Relaxed surfaces of PrAu2Al2 (P4/nmm)

Miller indices refer to the conventional cell with roughly a = 4.4 Å, c = 10.5 Å. A slab's termination, or an adsorbate's site, needn't be the most stable one. Unless it was free, the lattice is the bulk crystal's, which may come from another functional.

A (112) slab (12 Al, 12 Au and 6 Pr atoms), relaxed in RPBE:
30
Lattice="6.3308 0 0 0 12.3413 0 0 0 22.3089" pbc="T T F"
Al 0 11.141 7.831
Au 0 4.775 8.086
Au 1.611 9.212 8.299
Au 4.72 9.212 8.299
Pr 3.165 12.168 8.446
Al 1.789 2.9 8.49
Al 4.542 2.9 8.49
Pr 3.165 6.102 8.665
Al 0 7.211 8.915
Au 0 1.024 9.034
Al 3.165 9.336 10.366
Au 3.165 3.357 10.753
Pr 0 4.422 11.089
Al 1.572 1.299 11.154
Al 4.759 1.299 11.154
Au 1.48 7.47 11.154
Au 4.85 7.47 11.154
Pr 0 10.518 11.22
Au 3.165 11.583 11.556
Al 3.165 5.604 11.942
Au 0 1.575 13.275
Al 0 7.729 13.394
Pr 3.165 8.838 13.644
Al 1.789 12.04 13.819
Al 4.542 12.04 13.819
Pr 3.165 2.772 13.863
Au 1.611 5.728 14.01
Au 4.72 5.728 14.01
Au 0 10.165 14.223
Al 0 3.799 14.478

A (112) slab with N added as an adsorbate (12 Al, 12 Au, 1 N and 6 Pr atoms), relaxed in RPBE with the first 18 atoms held:
31
Lattice="6.3308 0 0 0 12.3413 0 0 0 22.3089" pbc="T T F"
Al 0 11.141 6.581
Au 0 4.775 6.836
Au 1.611 9.212 7.049
Au 4.72 9.212 7.049
Al 1.789 2.9 7.24
Al 4.542 2.9 7.24
Pr 3.165 12.168 7.196
Pr 3.165 6.102 7.415
Al 0 7.211 7.665
Au 0 1.024 7.784
Al 3.165 9.336 9.116
Au 3.165 3.357 9.503
Pr 0 4.422 9.839
Al 1.572 1.299 9.904
Al 4.759 1.299 9.904
Au 1.48 7.47 9.904
Au 4.85 7.47 9.904
Pr 0 10.518 9.97
Au 3.165 11.549 10.339
Al 3.165 5.614 10.703
Au 0 1.755 11.956
Al 0 7.68 12.112
Pr 3.165 8.802 12.376
Al 1.687 12.135 12.547
Al 4.644 12.135 12.547
Pr 3.165 2.728 12.82
Au 1.654 5.776 12.813
Au 4.677 5.776 12.813
Au 0 10.141 12.933
Al 0 3.9 13.302
N 3.165 0.48 13.414
